Relaxed surfaces of HgBa7Sr6O28 (P-1)

Miller indices refer to the conventional cell with roughly a = 7.6 Å, b = 10.2 Å, c = 10.1 Å, alpha = 60.0°, beta = 89.8°, gamma = 78.8°. A slab's termination, or an adsorbate's site, needn't be the most stable one. Unless it was free, the lattice is the bulk crystal's, which may come from another functional.

A (032) slab (28 Ba, 4 Hg, 112 O and 24 Sr atoms), relaxed in r2SCAN:
168
Lattice="7.5465 0 0 4.4727 26.3169 0 0 0 27.404" pbc="T T F"
O 7.65 3.908 7.941
O 3.45 7.126 7.894
O 8.129 11.568 7.888
O 4.135 15.033 7.905
O 7.851 15.043 8.048
O 4.165 18.869 8.031
O 8.306 22.443 8.044
O 4.552 22.644 7.959
O 8.021 26.127 7.981
O 3.756 3.639 8.106
O 7.103 0.321 8.21
O 7.152 7.977 8.247
O 3.803 11.489 8.327
O 7.645 18.372 8.286
Ba 1.736 1.755 8.605
Ba 5.631 5.652 8.626
Ba 2.054 9.374 8.647
Ba 6.024 13.05 8.626
Ba 6.298 20.583 8.648
Ba 9.817 16.96 8.687
Ba 10.144 24.463 8.662
Sr 9.673 13.347 8.807
Sr 5.906 16.724 8.834
Sr 1.961 5.424 8.915
Hg 5.792 9.369 8.917
Sr 10.212 20.823 8.903
Sr 6.493 24.243 8.941
Sr 5.412 1.955 8.986
O 8.43 19.144 9.282
O 3.759 0.002 9.447
O 7.409 3.634 9.39
O 3.693 7.309 9.357
O 7.783 7.284 9.376
O 8.071 11.472 9.375
O 4.112 14.969 9.395
O 4.489 22.555 9.446
O 4.696 25.98 9.368
O 4.414 10.813 9.476
O 7.829 15.08 9.54
O 4.311 18.754 9.513
O 8.301 22.555 9.53
O 3.614 3.652 9.595
O 5.746 5.651 11.277
O 2.423 12.983 11.273
O 6.046 13.153 11.277
O 5.892 17.15 11.32
O 10.076 20.591 11.342
O 6.259 20.696 11.283
O 5.491 1.97 11.399
O 1.91 5.528 11.354
O 1.785 9.038 11.421
O 5.757 9.514 11.42
O 9.601 16.568 11.414
O 6.333 24.376 11.392
O 1.439 1.432 11.452
O 9.854 24.191 11.492
Hg 11.987 26.299 11.946
Ba 7.524 3.669 12.039
Sr 7.586 7.343 12.043
Ba 3.892 7.56 12.007
Ba 7.912 11.184 11.973
Sr 7.957 14.785 12.036
Ba 4.215 15.094 12.03
Ba 8.079 18.683 11.98
Sr 8.105 22.355 12.015
Sr 3.866 3.919 12.116
Sr 4.238 11.416 12.12
Sr 4.358 18.99 12.059
Ba 4.419 22.619 12.057
Ba 8.185 26.286 12.097
O 2.11 2.126 12.563
O 2.468 9.706 12.567
O 6.383 16.644 12.637
O 10.224 17.226 12.596
O 10.534 24.904 12.587
O 2.32 13.187 12.737
O 5.711 5.621 12.758
O 1.915 5.714 12.813
O 6.069 9.189 12.839
O 6.054 13.111 12.753
O 6.261 20.602 12.756
O 9.91 20.778 12.799
O 6.604 24.135 12.824
O 5.424 2.083 12.867
O 8.272 14.841 14.537
O 7.628 7.735 14.565
O 4.235 11.21 14.591
O 7.986 11.303 14.646
O 4.019 19.106 14.58
O 8.259 22.463 14.605
O 4.362 22.639 14.648
O 3.83 3.737 14.667
O 7.643 3.813 14.651
O 7.314 0.279 14.767
O 3.682 7.218 14.837
O 4.04 14.798 14.841
O 7.635 18.337 14.817
O 7.946 26.015 14.808
Sr 1.912 5.508 15.284
Sr 2.284 13.005 15.287
Ba 9.985 16.955 15.307
Ba 6.204 20.621 15.347
Sr 6.265 24.251 15.345
Ba 1.935 1.83 15.374
Sr 5.74 2.139 15.367
Ba 5.785 5.74 15.431
Ba 2.258 9.363 15.397
Sr 6.111 9.581 15.361
Ba 6.172 13.255 15.365
Sr 10.064 20.886 15.389
Ba 10.091 24.558 15.424
Hg 6.182 16.942 15.458
O 8.316 19.05 15.912
O 4.095 0.356 15.99
O 7.94 7.41 15.984
O 4.365 7.886 15.983
O 8.206 14.954 16.005
O 4.711 15.492 15.952
O 4.289 18.865 16.012
O 7.651 3.771 16.127
O 3.727 3.941 16.131
O 7.95 11.273 16.127
O 4.24 11.396 16.05
O 4.364 22.544 16.121
O 8.094 22.65 16.062
O 4.73 26.091 16.084
O 2.536 13.272 17.809
O 5.868 1.844 17.864
O 1.736 6.111 17.928
O 9.868 20.686 17.874
O 6.312 24.487 17.891
O 2.038 1.955 18.008
O 5.626 5.451 18.029
O 2.457 9.615 18.047
O 5.914 9.64 18.028
O 6.288 13.29 18.014
O 9.938 16.922 17.957
O 5.927 17.26 18.036
O 6.134 20.686 17.958
O 9.739 24.097 18.122
Sr 8.284 14.969 18.418
Hg 7.904 7.555 18.487
Sr 4.189 11.5 18.489
Sr 4.13 18.998 18.463
Sr 7.958 22.417 18.501
Sr 0.244 0.2 18.57
Sr 4.023 3.577 18.597
Ba 8.025 18.777 18.742
Ba 8.352 26.281 18.717
Ba 7.673 3.874 18.778
Ba 4.096 7.55 18.757
Ba 8.066 11.272 18.778
Ba 4.414 15.169 18.799
Ba 4.325 22.658 18.756
O 2.347 5.435 19.077
O 10.524 24.869 19.118
O 6.545 8.947 19.157
O 6.594 16.603 19.194
O 2.394 13.285 19.298
O 5.846 1.881 19.356
O 10.149 17.114 19.423
O 6.07 20.597 19.445
O 9.863 20.797 19.36
O 6.457 24.372 19.373
O 2.015 1.891 19.499
O 5.568 5.356 19.516
O 2.7 9.798 19.51
O 6.047 13.016 19.462

A (021) slab (21 Ba, 3 Hg, 84 O and 18 Sr atoms), relaxed in r2SCAN with the first 57 atoms held:
126
Lattice="7.5465 0 0 -1.3965 17.2493 0 0 0 31.7061" pbc="T T F"
O 0.423 10.433 12.214
Sr 2.123 12.411 12.538
Ba 5.987 12.197 12.593
O 4.053 14.187 12.941
O 3.613 6.335 12.987
O -0.275 7.076 13.005
O 0.287 14.277 12.951
Ba 2.096 8.571 13.309
Hg 5.869 8.571 13.309
O 4.466 10.066 13.614
O 0.579 10.807 13.631
O 3.905 2.865 13.668
O 0.139 2.955 13.678
Ba 5.751 4.945 14.026
Sr 2.069 4.731 14.081
O 0.354 6.633 14.263
O 6.014 16.526 14.325
O 3.769 6.709 14.404
O 1.957 16.176 14.614
Sr 5.842 1.301 14.738
Ba 1.965 1.173 14.782
O 0.05 3.146 15.137
O 3.925 3.215 15.107
O 6.004 12.748 15.135
O 2.521 12.537 15.265
Sr 0.101 14.723 15.394
Ba 4.046 14.77 15.501
O 2.662 17.038 15.602
O 6.15 16.747 15.798
O 5.87 9.074 15.908
O 1.81 8.782 16.104
Ba 0.427 11.05 16.205
Sr 4.372 11.097 16.312
O 1.952 13.284 16.441
O 1.944 5.356 16.599
O 5.819 5.425 16.569
O 6.015 13.072 16.572
Ba 3.904 7.398 16.924
Sr 0.027 7.27 16.968
O 2.515 9.644 17.092
O 2.1 1.862 17.302
O 5.515 1.939 17.443
O 6.005 9.294 17.381
Sr 3.801 3.84 17.625
Ba 0.118 3.626 17.68
O 5.731 5.616 18.028
O 1.964 5.706 18.038
O 3.894 15.013 18.075
O 0.006 15.754 18.092
Hg 0 0 18.397
Ba 3.773 0 18.397
O 6.144 1.495 18.702
O 2.256 2.236 18.719
O 4.186 11.543 18.755
O 0.419 11.633 18.765
Ba 6.032 13.624 19.114
Sr 2.35 13.409 19.168
O 1.81 14.739 7.859
O 5.485 15.837 8.102
Ba 0.491 16.917 8.301
O 6.006 11.513 8.548
Hg 3.994 17.219 8.532
O 3.871 1.202 8.748
O 2.269 11.357 8.672
Ba 4.055 13.49 8.873
Sr 0.384 13.198 9.186
O 5.693 7.875 9.279
O 1.994 15.104 9.298
O 6.157 15.236 9.277
O 1.663 7.494 9.574
Ba 0.27 9.691 9.699
Sr 4.169 9.916 9.808
O 5.731 4.177 9.939
O 5.936 11.745 10.02
O 1.819 4.125 10.084
O 2.318 11.783 10.102
Sr -0.133 6.009 10.423
Ba 3.768 6.152 10.385
O 2.362 8.367 10.558
Sr 3.82 2.603 10.843
O 5.839 8.078 10.764
O 1.468 0.163 10.886
O 5.444 0.652 10.997
Ba -0.014 2.415 11.206
O 5.656 4.402 11.413
O 1.703 4.596 11.502
O 0.297 13.92 11.524
O 4.142 14.061 11.465
O 2.151 1.015 11.902
Sr 5.966 15.791 11.897
Ba 2.261 16.059 11.853
O 5.892 0.441 12.395
O 3.847 10.519 12.355
O 0.637 15.321 19.349
O 0.225 7.878 19.423
O 4.064 15.4 19.481
O 3.567 7.49 19.699
Ba 2.256 9.801 19.912
Sr 6.197 10.057 20.102
O 4.204 3.922 20.204
O 0.098 4.143 20.246
O 0.519 11.932 20.202
O 4.102 11.959 20.151
O 4.444 8.446 20.327
Sr 1.743 6.05 20.455
Ba 5.73 6.182 20.59
O 0.069 0.526 20.916
O 0.304 8.083 20.892
O 3.622 0.324 21.092
Ba 2.099 2.475 21.331
Sr 6.009 2.47 21.256
O 3.701 4.636 21.416
O 2.211 14.085 21.646
O 6.123 14.229 21.648
O 0.055 4.425 21.709
Sr 0.367 15.974 21.891
Ba 4.245 16.146 22.038
O 4.159 1.092 22.257
O 6.016 11.009 22.279
O 0.19 0.741 22.402
Sr 4.275 12.533 22.521
O 2.5 10.745 22.555
Ba 0.325 12.346 22.838
O 2.27 14.579 23.012
O 6.078 14.432 23.122
O 2.541 11.289 23.795

A (021) slab (21 Ba, 3 Hg, 84 O and 18 Sr atoms), relaxed in r2SCAN with the first 57 atoms held:
126
Lattice="7.5465 0 0 -1.3965 17.2493 0 0 0 31.7061" pbc="T T F"
O 0.423 10.433 12.214
Sr 2.123 12.411 12.538
Ba 5.987 12.197 12.593
O 4.053 14.187 12.941
O 3.613 6.335 12.987
O -0.275 7.076 13.005
O 0.287 14.277 12.951
Ba 2.096 8.571 13.309
Hg 5.869 8.571 13.309
O 4.466 10.066 13.614
O 0.579 10.807 13.631
O 3.905 2.865 13.668
O 0.139 2.955 13.678
Ba 5.751 4.945 14.026
Sr 2.069 4.731 14.081
O 0.354 6.633 14.263
O 6.014 16.526 14.325
O 3.769 6.709 14.404
O 1.957 16.176 14.614
Sr 5.842 1.301 14.738
Ba 1.965 1.173 14.782
O 0.05 3.146 15.137
O 3.925 3.215 15.107
O 6.004 12.748 15.135
O 2.521 12.537 15.265
Sr 0.101 14.723 15.394
Ba 4.046 14.77 15.501
O 2.662 17.038 15.602
O 6.15 16.747 15.798
O 5.87 9.074 15.908
O 1.81 8.782 16.104
Ba 0.427 11.05 16.205
Sr 4.372 11.097 16.312
O 1.952 13.284 16.441
O 1.944 5.356 16.599
O 5.819 5.425 16.569
O 6.015 13.072 16.572
Ba 3.904 7.398 16.924
Sr 0.027 7.27 16.968
O 2.515 9.644 17.092
O 2.1 1.862 17.302
O 5.515 1.939 17.443
O 6.005 9.294 17.381
Sr 3.801 3.84 17.625
Ba 0.118 3.626 17.68
O 5.731 5.616 18.028
O 1.964 5.706 18.038
O 3.894 15.013 18.075
O 0.006 15.754 18.092
Hg 0 0 18.397
Ba 3.773 0 18.397
O 6.144 1.495 18.702
O 2.256 2.236 18.719
O 4.186 11.543 18.755
O 0.419 11.633 18.765
Ba 6.032 13.624 19.114
Sr 2.35 13.409 19.168
O 1.809 14.738 7.858
O 5.482 15.836 8.104
Ba 0.488 16.915 8.299
O 6.005 11.512 8.548
Hg 3.991 17.218 8.535
O 2.268 11.355 8.672
O 3.866 1.199 8.751
Ba 4.055 13.489 8.874
Sr 0.384 13.197 9.187
O 5.692 7.875 9.278
O 1.993 15.103 9.298
O 6.156 15.234 9.277
O 1.662 7.493 9.576
Ba 0.269 9.69 9.699
Sr 4.169 9.916 9.809
O 5.729 4.178 9.94
O 5.936 11.745 10.02
O 1.818 4.127 10.086
O 2.317 11.782 10.102
Sr -0.135 6.008 10.423
Ba 3.768 6.153 10.386
O 2.361 8.367 10.558
Sr 3.818 2.603 10.844
O 5.839 8.077 10.764
O 1.468 0.163 10.885
O 5.443 0.656 10.999
Ba -0.015 2.415 11.206
O 5.655 4.402 11.414
O 1.702 4.596 11.503
O 0.298 13.921 11.524
O 4.142 14.061 11.465
O 2.149 1.015 11.903
Sr 5.967 15.791 11.899
Ba 2.262 16.061 11.854
O 5.893 0.44 12.395
O 3.847 10.519 12.355
O 0.637 15.32 19.349
O 0.224 7.872 19.426
O 4.086 15.419 19.472
O 3.574 7.491 19.689
Ba 2.259 9.798 19.918
Sr 6.196 10.06 20.12
O 4.193 3.927 20.201
O 0.099 4.143 20.246
O 0.52 11.935 20.201
O 4.107 11.946 20.153
O 4.439 8.44 20.354
Sr 1.754 6.046 20.456
Ba 5.732 6.185 20.59
O 0.053 0.526 20.918
O 0.306 8.074 20.892
O 3.618 0.333 21.089
Ba 2.089 2.474 21.336
Sr 5.999 2.47 21.256
O 3.709 4.629 21.425
O 2.247 14.122 21.63
O 0.055 4.424 21.709
O 6.12 14.229 21.651
Sr 0.358 15.981 21.883
Ba 4.224 16.136 22.047
O 4.15 1.094 22.259
O 6.035 11.027 22.281
O 0.184 0.747 22.402
O 2.488 10.719 22.531
Sr 4.278 12.521 22.525
Ba 0.358 12.37 22.85
O 2.217 14.585 23.015
O 6.062 14.423 23.124
O 2.568 11.212 23.792

A (011) slab (14 Ba, 2 Hg, 56 O and 12 Sr atoms), relaxed in r2SCAN with the first 42 atoms held:
84
Lattice="7.5465 0 0 -1.6774 9.9672 0 0 0 33.2479" pbc="T T F"
O -0.136 1.456 12.842
Sr -0.18 9.327 12.841
O 3.354 1.008 12.912
O 5.735 7.307 13.011
O 1.671 7.555 13.007
Ba 3.765 9.313 12.957
O 3.905 4.878 14.109
O -0.001 0.894 14.222
O 4.059 1.245 14.202
Ba 1.965 2.854 14.203
Sr 5.842 2.986 14.23
O 0.139 4.95 14.163
O 3.613 8.209 15.295
Sr 2.069 6.271 15.416
O 0.05 4.369 15.516
O 3.925 4.444 15.525
Ba 5.751 6.484 15.479
O -0.275 8.837 15.687
O 0.354 7.813 16.544
Hg 0 0 16.713
Ba 3.773 0 16.713
O 2.1 2.16 16.721
O 3.769 7.807 16.704
O 5.515 2.154 16.882
O 6.144 1.13 17.738
Ba 0.118 3.484 17.947
O 1.944 5.523 17.9
O 5.819 5.598 17.91
Sr 3.801 3.696 18.009
O 2.256 1.758 18.131
Sr 0.027 6.981 19.195
Ba 3.904 7.113 19.222
O 1.81 8.722 19.224
O 5.87 9.073 19.204
O 5.731 5.018 19.262
O 1.964 5.09 19.317
O 4.198 2.412 20.418
O 0.135 2.66 20.414
Ba 2.104 0.654 20.468
O 2.515 8.959 20.513
Sr 6.049 0.64 20.584
O 6.005 8.511 20.583
O -0.436 6.523 7.818
O 4.118 3.844 7.932
Ba 2.054 5.285 7.95
Hg 5.614 5.092 7.958
O 3.474 7.421 7.998
O 1.747 0.582 9.08
O 5.643 0.726 9.074
O 0.228 6.883 9.089
Ba 5.66 8.588 9.088
O 3.566 6.863 9.382
Sr 1.986 8.808 9.459
Ba 3.736 2.32 10.161
O 1.544 3.909 10.192
O 5.669 4.217 10.441
O 1.713 0.215 10.526
O 5.566 0.218 10.475
Sr -0.168 2.043 10.506
O 2.203 4.03 11.53
O 2.19 7.512 11.615
O 5.782 7.747 11.598
Ba 0.137 5.726 11.657
Sr 4.068 5.771 11.703
O 5.797 3.671 11.82
O 0.219 6.404 21.647
O 3.562 2.482 21.734
Sr 1.7 4.237 21.724
O 3.519 5.857 21.708
O 0.158 2.17 21.793
Ba 5.673 4.205 22
O 4.431 6.438 22.65
O 4.153 9.767 22.867
O 0.226 5.894 23.023
Ba 2.237 7.777 23.036
Sr 6.152 8.018 22.997
O 0.358 9.824 22.977
Sr 3.932 1.328 23.999
O 2.168 3.262 24.032
O 5.71 2.803 24.06
O 4.138 9.362 24.281
Ba 0.079 1.483 24.383
O 0.377 9.3 24.356
O 2.269 2.743 25.275
